Relaxed point defects in ScInY2N4 (P2/c)

Each is one defect in a periodic cell, named by the atoms that it adds and removes. Nearby atoms may have rearranged, and its site needn't be the most stable one. Unless it was free, the lattice is the bulk crystal's, which may come from another functional.

N in place of one Y atom (In8N33Sc8Y15, charge -3, atomic moments summing to 0.8 μB), loosely relaxed in r2SCAN:
64
Lattice="-3.7893 6.7386 -5.5023 -3.7893 -6.7386 -5.5023 -11.5131 0 -0.0284" pbc="T T T"
Y -10.969 -0.861 -9.668
Y -16.693 -0.832 -9.655
Sc -8.076 0.799 -9.702
Sc -13.844 0.817 -9.642
N -15.71 0.759 -8.354
N -12.851 2.446 -8.353
N -15.779 -2.471 -8.277
N -7.183 -0.807 -8.268
N -9.935 0.765 -8.328
N -7.142 2.504 -8.322
N -10.011 -2.513 -8.243
N -12.956 -0.804 -8.244
In -14.839 2.399 -6.961
Y -6.182 4.244 -6.981
In -9.074 -4.256 -6.91
Y -6.171 -2.567 -6.927
Sc -9.051 -0.832 -6.918
Y -11.957 0.794 -6.867
Y -6.192 0.851 -6.899
In -9.072 2.483 -6.918
Y -11.899 4.178 -6.933
In -14.786 -4.124 -6.832
Y -11.943 -2.479 -6.829
Sc -14.793 -0.833 -6.834
N -13.946 -2.538 -5.615
N -8.102 -2.525 -5.586
N -10.79 -0.803 -5.649
N -14.03 0.872 -5.611
N -8.157 4.232 -5.565
N -13.846 4.266 -5.565
N -13.972 -5.976 -5.547
N -8.184 -5.973 -5.526
N -5.225 -4.291 -5.513
N -10.992 -4.245 -5.493
N -5.177 -0.8 -5.547
N -8.158 0.774 -5.537
N -10.984 2.465 -5.543
N -5.297 2.492 -5.48
N -10.943 5.943 -5.549
N -5.182 5.899 -5.512
Y -13.053 2.554 -4.304
Y -7.156 -4.249 -4.195
Y -12.922 -4.123 -4.161
Y -7.195 -0.86 -4.167
Y -7.22 2.506 -4.162
In -10.116 -2.485 -4.131
In -4.242 -2.444 -4.13
Sc -10.204 0.688 -4.14
Sc -4.278 0.747 -4.146
In -10.081 4.182 -4.126
In -4.355 4.193 -4.137
N -11.941 -0.008 -2.872
N -11.916 1.331 -2.87
N -6.219 -2.527 -2.777
N -9.121 -0.842 -2.758
N -6.217 0.784 -2.791
N -9.118 2.498 -2.796
N -3.4 2.464 -2.837
N -3.582 -0.785 -2.683
N -11.868 -2.728 -2.626
Y -2.313 0.756 -1.528
Sc -11.002 -1.054 -1.354
Sc -5.287 -0.802 -1.389
Y -8.201 0.838 -1.413

N in place of one Sc atom (In8N33Sc7Y16, charge +2), loosely relaxed in r2SCAN:
64
Lattice="-3.7893 6.7386 -5.5023 -3.7893 -6.7386 -5.5023 -11.5131 0 -0.0284" pbc="T T T"
Y -10.851 -0.872 -9.686
Y -16.72 -0.772 -9.735
Sc -13.77 0.838 -9.678
N -8.118 0.772 -8.456
N -7.431 1.932 -8.403
N -15.772 -2.42 -8.284
N -12.905 -0.766 -8.264
N -7.432 -0.41 -8.343
N -15.697 0.782 -8.304
N -9.485 0.76 -8.317
N -12.826 2.474 -8.34
N -9.967 -2.491 -8.222
Sc -14.814 -0.832 -6.974
In -14.805 2.509 -6.958
In -14.819 -4.287 -6.867
In -9.031 -4.245 -6.906
Y -11.963 -2.537 -6.93
Y -6.178 -2.528 -6.93
Y -11.958 4.222 -6.925
Y -6.155 4.228 -6.918
Y -12.024 0.847 -6.847
Y -6.062 0.844 -6.779
Sc -9.127 -0.942 -6.726
In -9.137 2.631 -6.713
N -13.784 -5.968 -5.672
N -5.252 5.776 -5.685
N -5.285 -4.064 -5.626
N -13.916 -2.537 -5.55
N -8.097 -2.482 -5.564
N -10.931 -0.789 -5.583
N -5.167 -0.774 -5.568
N -13.903 4.271 -5.563
N -8.091 4.254 -5.566
N -10.898 5.948 -5.558
N -8.105 -5.945 -5.464
N -10.97 -4.247 -5.493
N -13.897 0.798 -5.533
N -8.179 0.799 -5.482
N -10.998 2.502 -5.503
N -5.22 2.48 -5.507
In -4.351 -2.43 -4.274
In -4.343 4.195 -4.267
Y -12.956 -4.295 -4.235
Y -7.06 -4.182 -4.175
In -10.065 -2.544 -4.128
Y -12.915 -0.871 -4.147
Y -7.168 -0.833 -4.133
Sc -10.047 0.837 -4.119
Sc -4.249 0.831 -4.096
Y -7.158 2.525 -4.145
Y -12.912 2.556 -4.142
In -10.061 4.288 -4.117
N -9.107 2.518 -2.855
N -11.984 -2.576 -2.802
N -9.164 -0.812 -2.795
N -3.402 -0.816 -2.785
N -11.902 0.79 -2.809
N -6.094 0.78 -2.806
N -3.365 2.535 -2.832
N -6.154 -2.508 -2.725
Sc -11.004 -0.762 -1.363
Sc -5.235 -0.813 -1.396
Y -8.097 0.846 -1.434
Y -2.304 0.851 -1.333

N in place of one Sc atom (In8N33Sc7Y16, charge -2, atomic moments summing to 1.4 μB), loosely relaxed in r2SCAN:
64
Lattice="-3.7893 6.7386 -5.5023 -3.7893 -6.7386 -5.5023 -11.5131 0 -0.0284" pbc="T T T"
Y -16.693 -0.792 -9.731
Sc -13.811 0.858 -9.672
Y -10.838 -0.785 -9.623
N -7.298 0.088 -8.903
N -15.769 -2.457 -8.276
N -12.979 -0.775 -8.258
N -15.734 0.8 -8.32
N -12.904 2.501 -8.318
N -9.994 -2.48 -8.249
N -7.255 -0.955 -8.164
N -7.131 2.695 -8.203
N -10.101 0.785 -8.114
In -14.837 2.519 -6.971
In -14.828 -4.257 -6.887
In -9.023 -4.196 -6.895
Y -11.971 -2.525 -6.914
Y -6.184 -2.532 -6.88
Sc -14.86 -0.816 -6.936
Y -12.008 0.863 -6.884
Y -6.205 0.914 -6.894
In -9.049 2.487 -6.939
Y -11.938 4.225 -6.924
Y -6.184 4.245 -6.902
Sc -9.186 -0.761 -6.814
N -13.744 -5.929 -5.756
N -5.268 -4.112 -5.579
N -13.896 -2.491 -5.583
N -5.191 -0.762 -5.565
N -13.888 4.273 -5.564
N -5.196 5.837 -5.632
N -10.917 5.971 -5.563
N -8.145 -5.936 -5.492
N -10.963 -4.231 -5.514
N -8.141 -2.5 -5.539
N -10.957 -0.791 -5.536
N -13.959 0.789 -5.5
N -8.181 0.795 -5.52
N -11.005 2.52 -5.478
N -5.234 2.478 -5.508
N -8.13 4.284 -5.53
In -4.334 4.141 -4.256
Y -13.086 -4.274 -4.204
In -10.059 -2.532 -4.15
Y -7.168 -0.849 -4.167
Y -12.935 2.552 -4.152
Y -7.178 2.551 -4.162
In -10.035 4.263 -4.17
Y -7.05 -4.255 -4.117
In -4.296 -2.55 -4.144
Y -12.929 -0.861 -4.141
Sc -4.281 0.798 -4.127
Sc -10.06 0.851 -4.122
N -9.09 2.517 -2.865
N -11.956 -2.526 -2.79
N -9.145 -0.792 -2.804
N -11.911 0.798 -2.813
N -6.113 0.793 -2.828
N -3.364 2.505 -2.818
N -6.212 -2.489 -2.739
N -3.411 -0.745 -2.742
Sc -5.233 -0.818 -1.383
Y -8.077 0.861 -1.45
Sc -11.01 -0.757 -1.343
Y -2.315 0.846 -1.32

N in place of one Sc atom (In8N33Sc7Y16, charge -4), loosely relaxed in r2SCAN:
64
Lattice="-3.7893 6.7386 -5.5023 -3.7893 -6.7386 -5.5023 -11.5131 0 -0.0284" pbc="T T T"
Y -16.783 -0.813 -9.679
Sc -13.831 0.845 -9.654
Y -10.938 -0.819 -9.613
N -9.308 0.548 -8.98
N -15.719 -2.486 -8.273
N -15.709 0.79 -8.328
N -12.92 2.496 -8.309
N -9.972 -2.489 -8.237
N -7.04 -0.922 -8.188
N -13.001 -0.8 -8.244
N -7.087 2.615 -8.223
N -10.263 0.822 -7.994
Sc -9.038 -0.733 -7.101
Y -6.244 0.837 -6.975
In -14.795 -4.277 -6.881
In -8.984 -4.227 -6.876
Y -11.909 -2.516 -6.889
Y -6.207 -2.546 -6.896
Sc -14.851 -0.842 -6.921
In -14.86 2.524 -6.929
Y -11.922 4.206 -6.919
Y -6.169 4.214 -6.881
Y -12.041 0.852 -6.84
In -9.008 2.586 -6.834
N -13.747 -5.964 -5.67
N -5.087 5.78 -5.742
N -5.17 -4.088 -5.619
N -13.856 -2.488 -5.576
N -13.844 4.23 -5.585
N -10.884 5.945 -5.574
N -8.138 -5.948 -5.492
N -10.943 -4.25 -5.519
N -8.111 -2.545 -5.52
N -10.96 -0.804 -5.494
N -5.163 -0.773 -5.538
N -13.971 0.785 -5.472
N -8.162 0.807 -5.542
N -5.207 2.484 -5.476
N -8.12 4.249 -5.529
N -10.973 2.525 -5.447
Y -13.044 -4.265 -4.194
In -4.266 -2.576 -4.157
In -10.021 -2.538 -4.167
Y -7.156 -0.877 -4.193
Sc -10.035 0.788 -4.179
In -4.265 4.368 -4.163
Y -6.962 -4.321 -4.096
Y -12.915 -0.866 -4.123
Sc -4.265 0.813 -4.136
Y -12.926 2.542 -4.124
Y -7.115 2.526 -4.145
In -10.054 4.248 -4.126
N -11.926 -2.539 -2.805
N -9.096 -0.801 -2.815
N -11.876 0.783 -2.816
N -6.11 0.776 -2.813
N -9.062 2.509 -2.833
N -3.333 2.461 -2.791
N -6.165 -2.512 -2.732
N -3.399 -0.767 -2.725
Sc -11.022 -0.815 -1.369
Sc -5.22 -0.789 -1.398
Y -8.1 0.839 -1.434
Y -2.251 0.825 -1.255

N in place of one Sc atom (In8N33Sc7Y16, charge +1, atomic moments summing to 0.7 μB), loosely relaxed in r2SCAN:
64
Lattice="-3.7893 6.7386 -5.5023 -3.7893 -6.7386 -5.5023 -11.5131 0 -0.0284" pbc="T T T"
Y -10.842 -0.858 -9.679
Y -16.735 -0.777 -9.73
Sc -13.773 0.839 -9.673
N -8.113 0.775 -8.56
N -7.415 1.993 -8.367
N -15.768 -2.423 -8.287
N -12.904 -0.765 -8.263
N -7.402 -0.467 -8.282
N -15.703 0.782 -8.308
N -9.521 0.778 -8.315
N -12.83 2.47 -8.336
N -9.974 -2.491 -8.224
Sc -14.829 -0.83 -6.968
In -14.818 2.504 -6.951
In -14.826 -4.277 -6.874
In -9.028 -4.238 -6.903
Y -11.952 -2.533 -6.925
Y -6.204 -2.502 -6.944
Y -12.006 0.845 -6.852
Y -11.949 4.218 -6.922
Y -6.164 4.217 -6.921
Y -6.101 0.843 -6.787
Sc -9.101 -0.886 -6.74
In -9.11 2.595 -6.747
N -13.782 -5.97 -5.676
N -5.254 5.773 -5.692
N -5.301 -4.06 -5.647
N -13.909 -2.53 -5.559
N -8.108 -2.487 -5.558
N -10.933 -0.786 -5.572
N -5.156 -0.777 -5.557
N -13.898 4.265 -5.572
N -8.096 4.252 -5.563
N -10.898 5.95 -5.559
N -8.111 -5.946 -5.471
N -10.97 -4.249 -5.494
N -13.89 0.798 -5.532
N -8.178 0.782 -5.451
N -10.989 2.501 -5.499
N -5.219 2.482 -5.496
In -4.348 -2.473 -4.265
Y -12.986 -4.291 -4.233
Y -7.049 -4.195 -4.17
In -4.334 4.232 -4.248
In -10.056 -2.546 -4.138
Y -12.915 -0.873 -4.146
Y -7.16 -0.843 -4.128
Sc -10.039 0.834 -4.117
Sc -4.254 0.827 -4.105
Y -7.155 2.53 -4.137
Y -12.911 2.555 -4.146
In -10.05 4.284 -4.13
N -11.986 -2.578 -2.805
N -9.163 -0.815 -2.787
N -3.401 -0.821 -2.781
N -11.902 0.789 -2.809
N -6.094 0.781 -2.804
N -9.108 2.518 -2.847
N -3.36 2.532 -2.831
N -6.167 -2.501 -2.728
Sc -11.007 -0.767 -1.364
Sc -5.233 -0.819 -1.393
Y -8.097 0.846 -1.43
Y -2.304 0.851 -1.337

N in place of one Sc atom (In8N33Sc7Y16, charge -1, atomic moments summing to 0.7 μB), loosely relaxed in r2SCAN:
64
Lattice="-3.7893 6.7386 -5.5023 -3.7893 -6.7386 -5.5023 -11.5131 0 -0.0284" pbc="T T T"
Y -16.649 -0.783 -9.752
Sc -13.794 0.856 -9.68
Y -10.836 -0.804 -9.621
N -7.397 0.173 -8.977
N -15.775 -2.447 -8.281
N -12.973 -0.783 -8.257
N -15.729 0.793 -8.318
N -12.901 2.503 -8.324
N -9.973 -2.482 -8.241
N -7.258 -0.778 -8.216
N -7.112 2.593 -8.189
N -10.114 0.776 -8.11
In -14.824 2.521 -6.98
In -14.834 -4.265 -6.878
In -9.028 -4.202 -6.885
Y -11.974 -2.527 -6.912
Y -6.184 -2.531 -6.883
Sc -14.846 -0.827 -6.939
Y -12.016 0.865 -6.878
In -9.068 2.467 -6.919
Y -11.926 4.214 -6.93
Y -6.204 4.247 -6.92
Sc -9.22 -0.762 -6.781
Y -6.14 0.948 -6.848
N -13.745 -5.952 -5.729
N -5.277 -4.098 -5.593
N -13.897 -2.504 -5.577
N -8.137 -2.482 -5.561
N -5.19 -0.76 -5.566
N -13.89 4.277 -5.558
N -5.202 5.808 -5.641
N -10.907 5.961 -5.566
N -8.135 -5.938 -5.483
N -10.967 -4.234 -5.507
N -10.961 -0.79 -5.529
N -13.969 0.794 -5.497
N -8.176 0.788 -5.518
N -11.003 2.521 -5.468
N -5.235 2.471 -5.493
N -8.129 4.269 -5.543
In -4.355 4.101 -4.29
Y -13.039 -4.273 -4.205
In -4.302 -2.558 -4.158
In -10.052 -2.527 -4.151
Y -7.167 -0.854 -4.171
Y -7.196 2.558 -4.153
In -10.027 4.26 -4.168
Y -7.047 -4.25 -4.107
Y -12.931 -0.854 -4.146
Sc -4.281 0.795 -4.112
Sc -10.066 0.852 -4.107
Y -12.93 2.557 -4.149
N -11.959 -2.529 -2.795
N -9.146 -0.798 -2.796
N -11.913 0.802 -2.809
N -6.12 0.792 -2.819
N -9.099 2.511 -2.848
N -3.371 2.539 -2.815
N -6.2 -2.493 -2.737
N -3.407 -0.761 -2.748
Sc -11.015 -0.783 -1.363
Sc -5.232 -0.813 -1.384
Y -8.084 0.857 -1.446
Y -2.307 0.847 -1.312

N in place of one Sc atom (In8N33Sc7Y16, charge -3, atomic moments summing to 0.8 μB), loosely relaxed in r2SCAN:
64
Lattice="-3.7893 6.7386 -5.5023 -3.7893 -6.7386 -5.5023 -11.5131 0 -0.0284" pbc="T T T"
Y -10.961 -0.887 -9.697
Y -16.79 -0.808 -9.679
Sc -13.831 0.845 -9.66
N -9.372 0.508 -8.957
N -15.713 -2.474 -8.271
N -12.933 -0.778 -8.259
N -15.706 0.784 -8.326
N -12.904 2.49 -8.319
N -9.984 -2.486 -8.236
N -7.076 -0.907 -8.169
N -7.114 2.593 -8.226
N -10.124 0.937 -7.923
Sc -9.037 -0.79 -7.055
Y -6.245 0.833 -6.958
In -14.805 -4.28 -6.874
In -8.992 -4.233 -6.878
Y -11.92 -2.53 -6.895
Y -6.198 -2.545 -6.901
Sc -14.863 -0.841 -6.913
In -14.855 2.519 -6.932
Y -11.928 4.212 -6.918
Y -6.146 4.196 -6.908
Y -12.041 0.854 -6.831
In -8.989 2.627 -6.808
N -13.762 -5.969 -5.668
N -5.126 5.78 -5.728
N -5.19 -4.095 -5.595
N -13.861 -2.493 -5.58
N -13.851 4.238 -5.58
N -10.882 5.945 -5.566
N -8.135 -5.948 -5.488
N -10.947 -4.256 -5.515
N -8.115 -2.535 -5.531
N -10.949 -0.81 -5.518
N -5.142 -0.772 -5.544
N -13.945 0.79 -5.484
N -8.153 0.808 -5.511
N -10.973 2.518 -5.466
N -5.204 2.476 -5.475
N -8.106 4.253 -5.528
Y -13.048 -4.271 -4.201
In -4.268 -2.57 -4.151
In -10.03 -2.539 -4.168
Y -7.16 -0.873 -4.191
Sc -10.023 0.796 -4.175
In -4.27 4.356 -4.165
Y -6.99 -4.298 -4.118
Y -12.905 -0.868 -4.132
Sc -4.259 0.814 -4.141
Y -12.923 2.544 -4.124
Y -7.107 2.503 -4.141
In -10.064 4.249 -4.122
N -11.928 -2.545 -2.806
N -9.108 -0.802 -2.814
N -11.88 0.783 -2.811
N -6.103 0.777 -2.808
N -9.071 2.508 -2.84
N -3.332 2.468 -2.797
N -6.172 -2.483 -2.727
N -3.393 -0.767 -2.735
Sc -11.023 -0.804 -1.362
Sc -5.229 -0.79 -1.434
Y -8.105 0.836 -1.429
Y -2.263 0.829 -1.282

N in place of one In atom (In7N33Sc8Y16, charge +2), loosely relaxed in r2SCAN:
64
Lattice="-3.7893 6.7386 -5.5023 -3.7893 -6.7386 -5.5023 -11.5131 0 -0.0284" pbc="T T T"
Y -10.922 -0.844 -9.652
Sc -8.078 0.932 -9.657
Y -16.738 -0.831 -9.621
Sc -13.865 0.878 -9.599
N -9.946 -2.486 -8.267
N -12.933 -0.781 -8.263
N -15.67 0.753 -8.278
N -9.925 0.84 -8.296
N -12.851 2.525 -8.331
N -15.762 -2.486 -8.2
N -7.154 -0.858 -8.19
N -7.065 2.324 -8.193
Sc -14.657 -0.918 -6.956
In -9.076 -4.241 -6.886
Y -11.871 -2.54 -6.918
Sc -9.018 -0.863 -6.9
Y -6.175 0.813 -6.905
Y -11.891 0.862 -6.915
In -8.958 2.416 -6.87
In -14.828 2.471 -6.927
Y -6.235 4.123 -6.917
In -14.824 -4.182 -6.837
Y -6.151 -2.611 -6.831
Y -12.063 4.227 -6.849
N -13.743 -2.475 -5.685
N -5.305 -4.415 -5.573
N -10.923 -0.782 -5.552
N -13.867 4.232 -5.573
N -8.152 4.249 -5.577
N -10.933 5.932 -5.566
N -5.192 5.884 -5.583
N -8.159 -5.964 -5.521
N -13.964 -5.94 -5.496
N -10.969 -4.256 -5.464
N -8.123 -2.488 -5.545
N -13.951 0.816 -5.508
N -8.153 0.757 -5.499
N -5.232 2.447 -5.485
N -10.951 2.534 -5.537
N -5.039 -1.077 -4.983
Y -12.946 -0.883 -4.259
Y -13.002 -4.167 -4.185
Y -7.119 -4.215 -4.191
In -10.081 -2.518 -4.155
In -10.031 4.219 -4.152
Y -7.325 -0.784 -4.119
Sc -10.103 0.829 -4.122
Sc -4.276 1.028 -4.147
Y -12.89 2.509 -4.139
Y -7.182 2.524 -4.128
In -4.278 4.273 -4.136
N -4.802 -1.517 -3.721
N -5.747 -2.239 -3.056
N -3.748 -0.994 -3.009
N -11.929 0.735 -2.84
N -6.185 0.832 -2.762
N -9.122 2.474 -2.842
N -3.326 2.455 -2.797
N -12.01 -2.491 -2.739
N -9.173 -0.804 -2.743
Sc -11.099 -0.838 -1.42
Y -2.378 0.808 -1.385
Y -8.202 0.867 -1.372
Sc -5.352 -0.74 -1.237

N in place of one In atom (In7N33Sc8Y16, charge -2, atomic moments summing to 1.4 μB), loosely relaxed in r2SCAN:
64
Lattice="-3.7893 6.7386 -5.5023 -3.7893 -6.7386 -5.5023 -11.5131 0 -0.0284" pbc="T T T"
Y -10.913 -0.84 -9.677
Y -16.721 -0.823 -9.636
Sc -13.85 0.821 -9.636
Sc -8.064 0.947 -9.641
N -15.667 0.812 -8.354
N -9.949 -2.486 -8.264
N -12.892 -0.772 -8.306
N -9.929 0.815 -8.29
N -7.093 2.402 -8.269
N -12.903 2.508 -8.307
N -15.726 -2.496 -8.241
N -7.184 -0.814 -8.229
Y -6.273 4.213 -6.99
In -9.002 -4.223 -6.918
Y -11.899 -2.523 -6.933
Sc -14.811 -0.857 -6.85
Sc -9.001 -0.854 -6.928
Y -11.932 0.841 -6.905
Y -6.142 0.85 -6.909
In -14.856 2.494 -6.92
Y -12.023 4.216 -6.858
In -14.809 -4.172 -6.836
Y -6.065 -2.519 -6.779
In -8.988 2.38 -6.825
N -13.74 -2.471 -5.667
N -5.116 -0.659 -5.66
N -10.898 -0.782 -5.559
N -13.883 4.245 -5.553
N -8.144 4.237 -5.593
N -5.147 5.923 -5.559
N -13.922 -5.933 -5.519
N -8.161 -5.945 -5.5
N -5.264 -4.359 -5.519
N -10.929 -4.24 -5.524
N -8.093 -2.483 -5.535
N -13.911 0.792 -5.516
N -8.147 0.771 -5.491
N -10.965 2.49 -5.487
N -5.213 2.527 -5.489
N -10.944 5.964 -5.529
Y -12.988 -4.171 -4.191
Y -7.136 -4.228 -4.187
In -10.057 -2.51 -4.159
Y -12.982 -0.877 -4.186
Y -7.159 -0.811 -4.187
Sc -4.274 0.702 -4.164
Y -7.107 2.53 -4.154
In -10.03 4.238 -4.156
Sc -10.065 0.807 -4.124
Y -12.935 2.514 -4.132
In -4.262 4.241 -4.149
N -5.421 -2.311 -3.443
N -11.973 -2.487 -2.76
N -9.15 -0.792 -2.763
N -11.873 0.78 -2.816
N -6.145 0.765 -2.799
N -9.069 2.484 -2.843
N -3.329 2.537 -2.793
N -3.371 -0.671 -2.677
N -6.338 -2.533 -2.559
Sc -11.075 -0.818 -1.402
Sc -5.204 -0.742 -1.408
Y -8.144 0.846 -1.399
Y -2.354 0.85 -1.406

N in place of one In atom (In7N33Sc8Y16, charge -4), loosely relaxed in r2SCAN:
64
Lattice="-3.7893 6.7386 -5.5023 -3.7893 -6.7386 -5.5023 -11.5131 0 -0.0284" pbc="T T T"
Y -10.9 -0.806 -9.657
Y -16.748 -0.799 -9.611
Sc -13.833 0.817 -9.637
Sc -8.106 1.081 -9.586
N -9.951 -2.482 -8.262
N -12.879 -0.758 -8.282
N -15.673 0.818 -8.31
N -9.921 0.838 -8.271
N -12.937 2.515 -8.252
N -15.712 -2.48 -8.203
N -7.185 -0.789 -8.19
N -7.006 2.452 -8.203
In -9.027 2.63 -6.995
In -14.702 -4.189 -6.948
In -9.008 -4.233 -6.897
Y -11.86 -2.503 -6.921
Sc -8.971 -0.797 -6.86
Y -6.168 0.848 -6.867
Y -11.918 0.861 -6.873
In -14.852 2.509 -6.887
Y -12.001 4.225 -6.857
Y -6.225 4.224 -6.945
Sc -14.819 -0.845 -6.82
Y -6.069 -2.533 -6.734
N -13.717 -2.465 -5.677
N -5.308 -4.439 -5.637
N -5.091 -0.617 -5.584
N -8.197 -5.953 -5.482
N -13.924 -5.878 -5.511
N -10.931 -4.228 -5.506
N -8.133 -2.478 -5.543
N -10.892 -0.77 -5.547
N -13.891 0.812 -5.489
N -8.148 0.765 -5.47
N -5.206 2.547 -5.466
N -13.906 4.27 -5.493
N -8.11 4.256 -5.535
N -5.154 5.926 -5.55
N -10.983 5.987 -5.459
N -10.978 2.502 -5.445
N -5.138 -3.457 -4.677
Y -12.973 -4.156 -4.173
Y -13.002 -0.874 -4.164
Sc -10.006 0.781 -4.158
Y -7.125 2.505 -4.165
In -10.021 4.262 -4.163
Y -7.167 -4.188 -4.125
In -10.038 -2.486 -4.133
Y -6.975 -0.943 -4.104
Sc -4.263 0.75 -4.133
Y -12.92 2.527 -4.1
In -4.272 4.265 -4.111
N -11.867 0.772 -2.813
N -6.136 0.792 -2.779
N -9.057 2.493 -2.83
N -3.342 2.534 -2.786
N -11.953 -2.465 -2.748
N -9.155 -0.778 -2.741
N -3.403 -0.723 -2.709
N -6.337 -2.385 -2.469
Sc -5.238 -0.854 -1.427
Sc -11.082 -0.777 -1.382
Y -8.111 0.834 -1.394
Y -2.414 0.822 -1.401

N in place of one In atom (In7N33Sc8Y16, charge +1, atomic moments summing to 0.7 μB), loosely relaxed in r2SCAN:
64
Lattice="-3.7893 6.7386 -5.5023 -3.7893 -6.7386 -5.5023 -11.5131 0 -0.0284" pbc="T T T"
Y -10.925 -0.839 -9.659
Sc -8.07 0.925 -9.654
Y -16.734 -0.835 -9.62
Sc -13.852 0.863 -9.62
N -9.951 -2.484 -8.266
N -12.931 -0.786 -8.261
N -15.667 0.751 -8.273
N -9.922 0.831 -8.297
N -12.849 2.529 -8.326
N -15.756 -2.491 -8.205
N -7.153 -0.856 -8.187
N -7.051 2.315 -8.196
In -9.064 -4.229 -6.884
Y -11.869 -2.537 -6.915
Sc -14.671 -0.92 -6.94
Sc -9.014 -0.85 -6.898
Y -6.159 0.804 -6.885
Y -11.894 0.863 -6.917
In -14.825 2.472 -6.921
In -8.96 2.451 -6.906
Y -6.241 4.13 -6.929
Y -12.031 4.231 -6.863
In -14.83 -4.189 -6.837
Y -6.133 -2.601 -6.815
N -13.741 -2.484 -5.682
N -5.303 -4.423 -5.573
N -10.926 -0.782 -5.553
N -13.861 4.237 -5.578
N -8.147 4.251 -5.571
N -10.938 5.947 -5.555
N -5.195 5.884 -5.587
N -8.161 -5.956 -5.512
N -13.96 -5.943 -5.497
N -10.965 -4.257 -5.464
N -8.121 -2.486 -5.542
N -13.943 0.807 -5.514
N -8.167 0.77 -5.504
N -10.959 2.537 -5.542
N -5.232 2.456 -5.481
N -5.076 -1.032 -5.017
Y -12.999 -4.173 -4.182
Y -7.103 -4.209 -4.18
In -10.072 -2.515 -4.152
Y -12.964 -0.889 -4.248
In -10.033 4.22 -4.157
Y -7.287 -0.784 -4.116
Sc -10.091 0.818 -4.129
Sc -4.302 0.971 -4.127
Y -12.902 2.507 -4.143
Y -7.189 2.527 -4.138
In -4.281 4.257 -4.135
N -4.779 -1.584 -3.734
N -5.815 -2.248 -3
N -3.735 -0.953 -2.962
N -11.937 0.736 -2.842
N -6.191 0.847 -2.756
N -9.125 2.475 -2.842
N -3.33 2.467 -2.795
N -12.003 -2.496 -2.742
N -9.185 -0.792 -2.742
Sc -11.098 -0.842 -1.422
Y -2.397 0.801 -1.399
Y -8.201 0.869 -1.377
Sc -5.346 -0.743 -1.292

N in place of one In atom (In7N33Sc8Y16, charge -1, atomic moments summing to 0.7 μB), loosely relaxed in r2SCAN:
64
Lattice="-3.7893 6.7386 -5.5023 -3.7893 -6.7386 -5.5023 -11.5131 0 -0.0284" pbc="T T T"
Y -10.912 -0.855 -9.66
Y -16.726 -0.825 -9.643
Sc -13.867 0.826 -9.613
Sc -8.069 0.931 -9.622
N -15.669 0.811 -8.35
N -9.954 -2.488 -8.262
N -12.907 -0.776 -8.295
N -9.938 0.802 -8.288
N -7.107 2.396 -8.264
N -12.873 2.516 -8.309
N -15.732 -2.497 -8.243
N -7.187 -0.816 -8.242
Y -6.282 4.201 -6.985
In -9.024 -4.2 -6.928
Y -11.906 -2.528 -6.928
Sc -14.811 -0.869 -6.851
Sc -9.013 -0.859 -6.919
Y -11.931 0.833 -6.902
Y -6.14 0.848 -6.911
In -14.851 2.506 -6.917
Y -12.003 4.221 -6.871
In -14.813 -4.17 -6.838
Y -6.084 -2.518 -6.807
In -8.992 2.356 -6.814
N -13.758 -2.471 -5.658
N -10.908 -0.787 -5.551
N -5.144 -0.676 -5.631
N -8.148 4.242 -5.586
N -13.857 4.251 -5.571
N -5.154 5.92 -5.563
N -10.931 5.955 -5.553
N -13.937 -5.93 -5.515
N -8.166 -5.941 -5.491
N -5.3 -4.339 -5.501
N -10.937 -4.24 -5.51
N -8.085 -2.486 -5.532
N -13.92 0.789 -5.514
N -8.152 0.764 -5.486
N -10.965 2.493 -5.502
N -5.214 2.526 -5.49
Y -7.181 -4.278 -4.224
Y -12.997 -4.171 -4.189
In -10.051 -2.504 -4.159
Y -12.974 -0.884 -4.198
Y -7.138 -0.801 -4.202
Sc -4.281 0.744 -4.167
Y -7.123 2.533 -4.151
In -10.029 4.233 -4.163
In -4.262 4.241 -4.158
Sc -10.059 0.802 -4.118
Y -12.927 2.517 -4.142
N -5.248 -2.294 -3.43
N -11.98 -2.49 -2.759
N -9.142 -0.795 -2.765
N -11.891 0.773 -2.816
N -6.155 0.782 -2.793
N -9.08 2.484 -2.84
N -3.332 2.529 -2.801
N -6.189 -2.521 -2.658
N -3.438 -0.68 -2.654
Sc -11.074 -0.829 -1.404
Y -2.341 0.846 -1.41
Y -8.155 0.851 -1.4
Sc -5.197 -0.663 -1.342
